Relaxed structures: Im-3m Ta(100) on P63/mcm Ti5Si3(10-10)

10 cells of Ta(100) on 3 of Ti5Si3(10-10), with [02-1] along [1-210]; the film is strained by +3.9% and +1.0% in the plane and −3.3% along its normal. The learned potential PET-MAD placed the film on the substrate, for up to three pairs of terminations. DFT then relaxed up to 6 Å on each side of the interface, with the rest of the substrate held and the rest of the film rigid, and the same atoms of each slab alone.

The interface (Si36Ta70Ti60), relaxed in r2SCAN+rVV10:
166
Lattice="0 7.44 0 -15.3106 0 0 0 0 35.84" pbc="T T F"
Si -14.046 2.916 6.767
Si -8.942 2.916 6.767
Si -3.839 2.916 6.767
Si -11.473 4.53 6.768
Si -6.37 4.53 6.768
Si -1.266 4.53 6.768
Ti -11.491 1.917 6.871
Ti -6.388 1.917 6.871
Ti -1.284 1.917 6.871
Ti -14.03 5.529 6.87
Ti -8.926 5.529 6.87
Ti -3.823 5.529 6.87
Ti -14.036 0.944 8.35
Ti -8.932 0.944 8.35
Ti -3.829 0.944 8.35
Ti -11.482 6.496 8.351
Ti -6.378 6.496 8.351
Ti -1.275 6.496 8.351
Ti -12.758 3.721 8.912
Ti -10.207 3.72 8.919
Ti -7.655 3.721 8.912
Ti -5.104 3.72 8.919
Ti -2.551 3.721 8.912
Ti 0 3.72 8.919
Si -11.485 1.449 9.301
Si -6.381 1.449 9.301
Si -1.277 1.449 9.301
Si -14.034 5.991 9.3
Si -8.931 5.991 9.3
Si -3.827 5.991 9.3
Si -14.032 2.254 10.676
Si -8.929 2.254 10.676
Si -3.825 2.254 10.676
Si -11.482 5.185 10.677
Si -6.379 5.185 10.677
Si -1.275 5.185 10.677
Ti -12.758 0 11.068
Ti -10.207 0 11.068
Ti -7.655 0 11.068
Ti -5.104 0 11.068
Ti -2.551 0 11.068
Ti 0 0 11.068
Ti -11.483 2.79 11.585
Ti -6.379 2.79 11.585
Ti -1.276 2.79 11.585
Ti -14.035 4.65 11.585
Ti -8.931 4.65 11.585
Ti -3.828 4.65 11.585
Si -11.444 0.83 13.177
Si -6.355 0.811 13.226
Si -1.27 0.773 13.213
Ti -14.032 1.851 13.201
Ti -8.902 1.899 13.177
Ti -3.813 1.857 13.216
Ti -1.308 5.541 13.177
Ti -11.487 5.589 13.202
Ti -6.396 5.583 13.216
Si -14.077 6.611 13.178
Si -3.854 6.629 13.226
Si -8.936 6.668 13.213
Ti -11.435 2.838 14.744
Ti -14.086 4.6 14.741
Ti -6.345 2.848 14.781
Ti -3.871 4.591 14.777
Ti -1.274 2.682 14.863
Ti -8.939 4.76 14.863
Ti -12.762 -0.001 15.226
Ti -10.212 0.119 15.35
Ti -7.653 0.052 15.382
Ti 0 7.32 15.354
Ti -5.106 7.439 15.448
Ti -2.558 7.392 15.38
Si -13.938 2.205 15.735
Si -8.769 2.353 15.653
Si -1.452 5.09 15.653
Si -11.583 5.234 15.735
Si -3.897 2.246 15.754
Si -6.317 5.196 15.755
Si -11.715 1.469 17.04
Si -13.809 5.97 17.041
Si -3.672 5.735 17.147
Si -1.111 1.304 17.196
Si -6.529 1.702 17.161
Ti -10.275 3.643 17.197
Ti -15.249 3.801 17.186
Si -9.103 6.138 17.189
Ti -2.488 3.364 17.624
Ti -7.727 4.08 17.623
Ti -5.108 3.725 17.668
Ti -3.555 0.615 17.917
Ti -12.765 3.718 17.909
Ti -6.668 6.824 17.924
Ti -9.187 1.242 17.958
Ti -1.028 6.195 17.962
Ti -14.06 0.904 18.071
Ti -11.466 6.531 18.069
Ta -11.834 1.481 19.653
Ta -4.646 1.668 19.747
Ta -7.323 2.515 19.697
Ta -15.182 3.191 19.733
Ta -10.382 4.236 19.748
Ta -2.917 4.921 19.692
Ta -13.705 5.945 19.655
Ta -1.303 0.549 19.765
Ta -5.612 5.751 19.765
Ta -8.942 6.874 19.762
Ta -12.784 3.712 21.231
Ta -6.691 0.532 21.329
Ta -14.249 0.822 21.253
Ta -9.658 2.024 21.289
Ta -2.179 2.494 21.308
Ta -5.121 3.711 21.328
Ta -8.07 4.934 21.317
Ta -0.585 5.4 21.284
Ta -11.307 6.606 21.256
Ta -3.557 6.896 21.329
Ta -1.271 0.079 22.91
Ta -12.009 1.47 22.881
Ta -4.38 1.498 22.925
Ta -7.443 2.89 22.923
Ta -15.078 3.012 22.878
Ta -10.483 4.414 22.88
Ta -2.804 4.536 22.919
Ta -5.866 5.928 22.924
Ta -13.552 5.956 22.88
Ta -8.977 7.345 22.912
Ta -14.311 0.737 24.5
Ta -6.655 0.737 24.5
Ta -9.717 2.225 24.5
Ta -2.062 2.225 24.5
Ta -12.78 3.713 24.5
Ta -5.124 3.713 24.5
Ta -8.186 5.201 24.5
Ta -0.531 5.201 24.5
Ta -11.248 6.689 24.5
Ta -3.593 6.689 24.5
Ta -12.015 1.48 26.12
Ta -4.359 1.48 26.12
Ta -15.077 2.968 26.12
Ta -7.421 2.968 26.12
Ta -10.483 4.456 26.12
Ta -2.828 4.456 26.12
Ta -13.546 5.944 26.12
Ta -5.89 5.944 26.12
Ta -8.952 7.432 26.12
Ta -1.297 7.432 26.12
Ta -14.316 0.734 27.76
Ta -6.661 0.734 27.76
Ta -9.723 2.222 27.76
Ta -2.067 2.222 27.76
Ta -12.785 3.71 27.76
Ta -5.13 3.71 27.76
Ta -8.192 5.198 27.76
Ta -0.536 5.198 27.76
Ta -11.254 6.686 27.76
Ta -3.598 6.686 27.76
Ta -12.021 1.478 29.135
Ta -4.366 1.478 29.135
Ta -15.083 2.965 29.135
Ta -7.428 2.965 29.135
Ta -10.49 4.453 29.135
Ta -2.835 4.453 29.135
Ta -13.552 5.941 29.135
Ta -5.897 5.941 29.135
Ta -8.959 7.429 29.135
Ta -1.304 7.429 29.135

The strained slab of Im-3m Ta(100) alone (Ta70), relaxed in r2SCAN+rVV10:
70
Lattice="0 7.44 0 -15.3106 0 0 0 0 22.4" pbc="T T F"
Ta -12.024 1.486 6.562
Ta -4.368 1.485 6.562
Ta -15.085 2.974 6.562
Ta -7.43 2.973 6.562
Ta -10.492 4.461 6.562
Ta -2.837 4.462 6.562
Ta -13.555 5.949 6.562
Ta -5.899 5.95 6.562
Ta -8.961 7.438 6.562
Ta -1.306 7.437 6.562
Ta -14.32 0.742 7.93
Ta -6.665 0.742 7.931
Ta -9.727 2.23 7.93
Ta -2.071 2.23 7.93
Ta -12.789 3.718 7.931
Ta -5.133 3.718 7.93
Ta -8.195 5.206 7.93
Ta -0.54 5.206 7.93
Ta -11.258 6.694 7.93
Ta -3.602 6.694 7.931
Ta -12.023 1.486 9.556
Ta -4.367 1.486 9.556
Ta -15.085 2.974 9.556
Ta -7.429 2.974 9.556
Ta -10.491 4.463 9.556
Ta -2.836 4.462 9.556
Ta -13.553 5.951 9.556
Ta -5.898 5.95 9.556
Ta -8.96 7.438 9.556
Ta -1.305 7.439 9.556
Ta -14.318 0.743 11.197
Ta -6.663 0.743 11.197
Ta -9.725 2.231 11.197
Ta -2.07 2.231 11.197
Ta -12.787 3.719 11.197
Ta -5.132 3.719 11.197
Ta -8.194 5.207 11.197
Ta -0.539 5.207 11.197
Ta -11.256 6.695 11.197
Ta -3.601 6.695 11.197
Ta -12.022 1.486 12.817
Ta -4.367 1.486 12.817
Ta -15.084 2.974 12.817
Ta -7.429 2.974 12.817
Ta -10.491 4.462 12.817
Ta -2.836 4.462 12.817
Ta -13.553 5.949 12.817
Ta -5.898 5.949 12.817
Ta -8.96 7.437 12.817
Ta -1.305 7.437 12.817
Ta -14.324 0.739 14.457
Ta -6.668 0.739 14.457
Ta -9.73 2.227 14.457
Ta -2.075 2.227 14.457
Ta -12.793 3.715 14.457
Ta -5.137 3.715 14.457
Ta -8.2 5.203 14.457
Ta -0.544 5.203 14.457
Ta -11.262 6.691 14.457
Ta -3.606 6.691 14.457
Ta -12.029 1.483 15.832
Ta -4.374 1.483 15.832
Ta -15.091 2.971 15.832
Ta -7.436 2.971 15.832
Ta -10.498 4.459 15.832
Ta -2.843 4.459 15.832
Ta -13.56 5.947 15.832
Ta -5.905 5.947 15.832
Ta -8.967 7.435 15.832
Ta -1.311 7.435 15.832

The interface (Si36Ta70Ti60), relaxed in r2SCAN+rVV10:
166
Lattice="0 7.44 0 -15.3106 0 0 0 0 35.84" pbc="T T F"
Si -14.034 2.251 6.694
Si -8.931 2.251 6.694
Si -3.827 2.251 6.694
Si -11.484 5.204 6.693
Si -6.381 5.204 6.693
Si -1.277 5.204 6.693
Ti -12.76 0.009 7.064
Ti -10.207 0.006 7.062
Ti -7.657 0.009 7.064
Ti -5.103 0.006 7.062
Ti -2.553 0.009 7.064
Ti 0 0.006 7.062
Ti -14.032 4.681 7.536
Ti -8.929 4.681 7.536
Ti -3.825 4.681 7.536
Ti -11.477 2.777 7.551
Ti -6.374 2.777 7.551
Ti -1.27 2.777 7.551
Si -11.481 0.818 9.196
Si -6.377 0.818 9.196
Si -1.274 0.818 9.196
Ti -14.033 1.898 9.231
Ti -8.93 1.898 9.231
Ti -3.826 1.898 9.231
Ti -11.485 5.544 9.231
Ti -6.382 5.544 9.231
Ti -1.278 5.544 9.231
Si -14.036 6.625 9.194
Si -8.933 6.625 9.194
Si -3.829 6.625 9.194
Ti -11.484 2.793 10.811
Ti -6.38 2.793 10.811
Ti -1.277 2.793 10.811
Ti -14.037 4.647 10.808
Ti -8.933 4.647 10.808
Ti -3.83 4.647 10.808
Ti -12.759 0.001 11.338
Ti -10.206 0 11.339
Ti -7.655 0.001 11.338
Ti -5.103 0 11.339
Ti -2.552 0.001 11.338
Ti 0.001 0 11.339
Si -14.035 2.261 11.719
Si -8.931 2.261 11.719
Si -3.828 2.261 11.719
Si -11.483 5.179 11.719
Si -6.379 5.179 11.719
Si -1.276 5.179 11.719
Si -11.483 1.459 13.109
Si -6.379 1.459 13.109
Si -1.276 1.459 13.109
Si -14.035 5.981 13.109
Si -8.931 5.981 13.109
Si -3.828 5.981 13.109
Ti -12.748 3.708 13.498
Ti -10.217 3.726 13.51
Ti -7.661 3.724 13.526
Ti -5.113 3.722 13.463
Ti -2.554 3.719 13.452
Ti -15.287 3.711 13.6
Ti -8.9 0.911 13.989
Ti -11.462 6.472 14.042
Ti -6.395 6.531 13.982
Ti -1.287 6.557 13.957
Ti -14.019 0.909 14.111
Ti -3.839 0.94 14.086
Si -1.431 4.661 15.535
Ti -3.851 5.68 15.549
Ti -6.322 1.968 15.632
Ti -1.259 1.973 15.58
Si -9.024 2.849 15.588
Si -3.853 3.038 15.626
Si -6.316 4.598 15.612
Ti -14.144 5.681 15.619
Ti -11.456 1.754 15.73
Si -13.795 2.956 15.733
Si -11.501 4.432 15.712
Ti -8.908 5.516 15.718
Ti -8.701 0.704 16.945
Ti -6.088 6.848 16.883
Ti -11.988 6.632 16.995
Ti -1.345 6.759 17.004
Ti -3.738 1.152 17.322
Ti -0.048 3.92 17.424
Ti -7.718 3.604 17.563
Ti -2.6 3.898 17.721
Ti -13.877 1.352 17.863
Ti -10.112 3.116 17.937
Ti -5.129 4.103 17.905
Si -3.671 6.193 18.015
Si -1.328 1.808 18.087
Ti -12.641 4.253 18.073
Si -6.066 1.705 18.448
Si -14.647 6.094 18.433
Si -10.641 0.487 18.623
Si -7.708 6.047 18.645
Ta -10.031 5.45 19.613
Ta -8.338 1.009 19.712
Ta -3.781 2.341 19.835
Ta -1.851 5.434 19.773
Ta -12.716 6.832 19.842
Ta -5.403 6.874 19.761
Ta -14.558 3.593 19.89
Ta -0.534 0.498 19.98
Ta -11.61 2.439 19.954
Ta -6.899 3.868 20.026
Ta -4.453 4.607 21.332
Ta -2.99 0.094 21.372
Ta -10.554 0.176 21.41
Ta -6.045 1.609 21.394
Ta -1.463 3.034 21.399
Ta -9.2 3.2 21.369
Ta -12.131 4.626 21.424
Ta -7.635 6.174 21.413
Ta -13.67 1.544 21.456
Ta -15.063 5.937 21.479
Ta -0.685 0.837 23.026
Ta -8.308 0.918 22.997
Ta -11.379 2.384 23.018
Ta -3.728 2.364 22.984
Ta -14.466 3.795 23.03
Ta -6.794 3.883 22.995
Ta -2.204 5.318 22.995
Ta -9.836 5.364 23.026
Ta -12.864 6.828 23.026
Ta -5.247 6.83 22.971
Ta -10.619 0.13 24.605
Ta -2.964 0.13 24.605
Ta -13.681 1.618 24.605
Ta -6.026 1.618 24.605
Ta -9.088 3.106 24.605
Ta -1.433 3.106 24.605
Ta -12.15 4.594 24.605
Ta -4.495 4.594 24.605
Ta -15.212 6.082 24.605
Ta -7.557 6.082 24.605
Ta -8.323 0.873 26.226
Ta -0.668 0.873 26.226
Ta -11.385 2.361 26.226
Ta -3.73 2.361 26.226
Ta -14.447 3.849 26.226
Ta -6.792 3.849 26.226
Ta -9.854 5.337 26.226
Ta -2.199 5.337 26.226
Ta -12.916 6.825 26.226
Ta -5.261 6.825 26.226
Ta -10.624 0.127 27.865
Ta -2.969 0.127 27.865
Ta -13.687 1.615 27.865
Ta -6.031 1.615 27.865
Ta -9.093 3.103 27.865
Ta -1.438 3.103 27.865
Ta -12.155 4.591 27.865
Ta -4.5 4.591 27.865
Ta -15.217 6.079 27.865
Ta -7.562 6.079 27.865
Ta -8.33 0.87 29.24
Ta -0.674 0.87 29.24
Ta -11.392 2.358 29.24
Ta -3.736 2.358 29.24
Ta -14.454 3.846 29.24
Ta -6.798 3.846 29.24
Ta -9.861 5.334 29.24
Ta -2.205 5.334 29.24
Ta -12.923 6.822 29.24
Ta -5.267 6.822 29.24

The interface (Si36Ta70Ti60), relaxed in r2SCAN+rVV10:
166
Lattice="0 7.44 0 -15.3106 0 0 0 0 35.84" pbc="T T F"
Ti -14.034 1.011 6.828
Ti -8.931 1.011 6.828
Ti -3.827 1.011 6.828
Ti -11.485 6.434 6.828
Ti -6.381 6.434 6.828
Ti -1.277 6.434 6.828
Ti -15.308 3.72 7.256
Ti -12.762 3.722 7.253
Ti -10.205 3.72 7.256
Ti -7.658 3.722 7.253
Ti -5.101 3.72 7.256
Ti -2.555 3.722 7.253
Si -11.482 1.453 7.472
Si -6.378 1.453 7.472
Si -1.275 1.453 7.472
Si -14.035 5.988 7.477
Si -8.932 5.988 7.477
Si -3.828 5.988 7.477
Si -14.032 2.285 9.018
Si -8.929 2.285 9.018
Si -3.825 2.285 9.018
Si -11.482 5.155 9.017
Si -6.378 5.155 9.017
Si -1.275 5.155 9.017
Ti -12.758 0 9.314
Ti -10.207 0.001 9.316
Ti -7.655 0 9.314
Ti -5.104 0.001 9.316
Ti -2.551 0 9.314
Ti 0 0.001 9.316
Ti -11.483 2.781 9.899
Ti -6.379 2.781 9.899
Ti -1.276 2.781 9.899
Ti -14.035 4.658 9.899
Ti -8.931 4.658 9.899
Ti -3.828 4.658 9.899
Si -11.483 0.802 11.486
Si -6.379 0.802 11.486
Si -1.276 0.802 11.486
Ti -14.035 1.86 11.486
Ti -8.931 1.86 11.486
Ti -3.828 1.86 11.486
Ti -11.483 5.58 11.486
Ti -6.379 5.58 11.486
Ti -1.276 5.58 11.486
Si -14.035 6.638 11.486
Si -8.931 6.638 11.486
Si -3.828 6.638 11.486
Ti -11.495 2.819 13.059
Ti -6.383 2.756 13.106
Ti -1.266 2.81 13.073
Ti -8.919 4.621 13.06
Ti -3.837 4.632 13.074
Ti -14.03 4.684 13.105
Ti -12.755 0.032 13.622
Ti -10.207 0.001 13.631
Ti -2.552 0.001 13.624
Ti -0.005 0.031 13.618
Ti -7.659 7.41 13.622
Ti -5.099 7.41 13.619
Si -3.77 2.246 14.002
Si -14.025 2.293 14.017
Si -8.979 2.254 14.007
Si -6.392 5.147 14.018
Si -11.432 5.187 14.004
Si -1.332 5.196 14.002
Si -6.374 1.354 15.398
Si -11.511 1.55 15.374
Si -1.271 1.506 15.388
Si -8.902 5.892 15.372
Si -3.83 5.937 15.389
Si -14.042 6.089 15.397
Ti -5.077 3.63 15.706
Ti -0.026 3.813 15.707
Ti -7.654 3.605 15.773
Ti -12.761 3.835 15.762
Ti -10.207 3.72 15.924
Ti -2.551 3.722 15.916
Ti -8.948 0.802 16.221
Ti -11.465 6.638 16.215
Ti -3.804 0.878 16.297
Ti -1.3 6.566 16.296
Ti -14.039 1.069 16.393
Ti -6.374 6.376 16.39
Si -14.159 3.283 17.84
Si -6.242 4.172 17.839
Ti -6.388 1.39 17.932
Ti -1.378 1.856 17.928
Ti -11.682 2.154 17.923
Si -8.911 2.526 17.924
Si -4.08 2.829 17.931
Si -1.022 4.617 17.932
Si -11.524 4.905 17.905
Ti -8.728 5.293 17.915
Ti -3.725 5.593 17.929
Ti -14.03 6.055 17.93
Ta -11.729 7.423 19.362
Ta -8.689 7.438 19.374
Ta -1.111 6.67 19.547
Ta -3.993 0.784 19.551
Ta -14.521 1.604 19.669
Ta -2.552 3.725 19.736
Ta -5.893 5.851 19.671
Ta -10.207 3.746 19.788
Ta -7.324 2.901 19.881
Ta -13.086 4.558 19.891
Ta -6.432 0.399 21.225
Ta -1.753 1.457 21.2
Ta -4.83 3.13 21.184
Ta -0.276 4.33 21.182
Ta -3.348 5.999 21.199
Ta -13.983 7.061 21.227
Ta -9.525 1.539 21.311
Ta -12.389 2.549 21.265
Ta -8.017 4.901 21.271
Ta -10.892 5.924 21.332
Ta -4.082 0.8 22.834
Ta -14.808 2.14 22.831
Ta -2.552 3.73 22.849
Ta -5.604 5.321 22.832
Ta -1.021 6.66 22.835
Ta -11.743 0.624 22.911
Ta -7.125 2.38 22.888
Ta -10.206 3.728 22.88
Ta -13.292 5.08 22.891
Ta -8.669 6.841 22.905
Ta -14.034 0.01 24.456
Ta -6.379 0.01 24.456
Ta -9.441 1.498 24.456
Ta -1.786 1.498 24.456
Ta -12.503 2.986 24.456
Ta -4.848 2.986 24.456
Ta -7.91 4.474 24.456
Ta -0.255 4.474 24.456
Ta -10.972 5.962 24.456
Ta -3.317 5.962 24.456
Ta -11.738 0.753 26.077
Ta -4.083 0.753 26.077
Ta -14.8 2.241 26.077
Ta -7.145 2.241 26.077
Ta -10.207 3.729 26.077
Ta -2.552 3.729 26.077
Ta -13.269 5.217 26.077
Ta -5.614 5.217 26.077
Ta -8.676 6.705 26.077
Ta -1.021 6.705 26.077
Ta -14.04 0.007 27.717
Ta -6.384 0.007 27.717
Ta -9.446 1.495 27.717
Ta -1.791 1.495 27.717
Ta -12.509 2.983 27.717
Ta -4.853 2.983 27.717
Ta -7.915 4.471 27.717
Ta -0.26 4.471 27.717
Ta -10.978 5.959 27.717
Ta -3.322 5.959 27.717
Ta -11.745 0.75 29.091
Ta -4.09 0.75 29.091
Ta -14.807 2.239 29.091
Ta -7.152 2.239 29.091
Ta -10.214 3.727 29.091
Ta -2.558 3.727 29.091
Ta -13.276 5.215 29.091
Ta -5.621 5.215 29.091
Ta -8.683 6.703 29.091
Ta -1.028 6.703 29.091
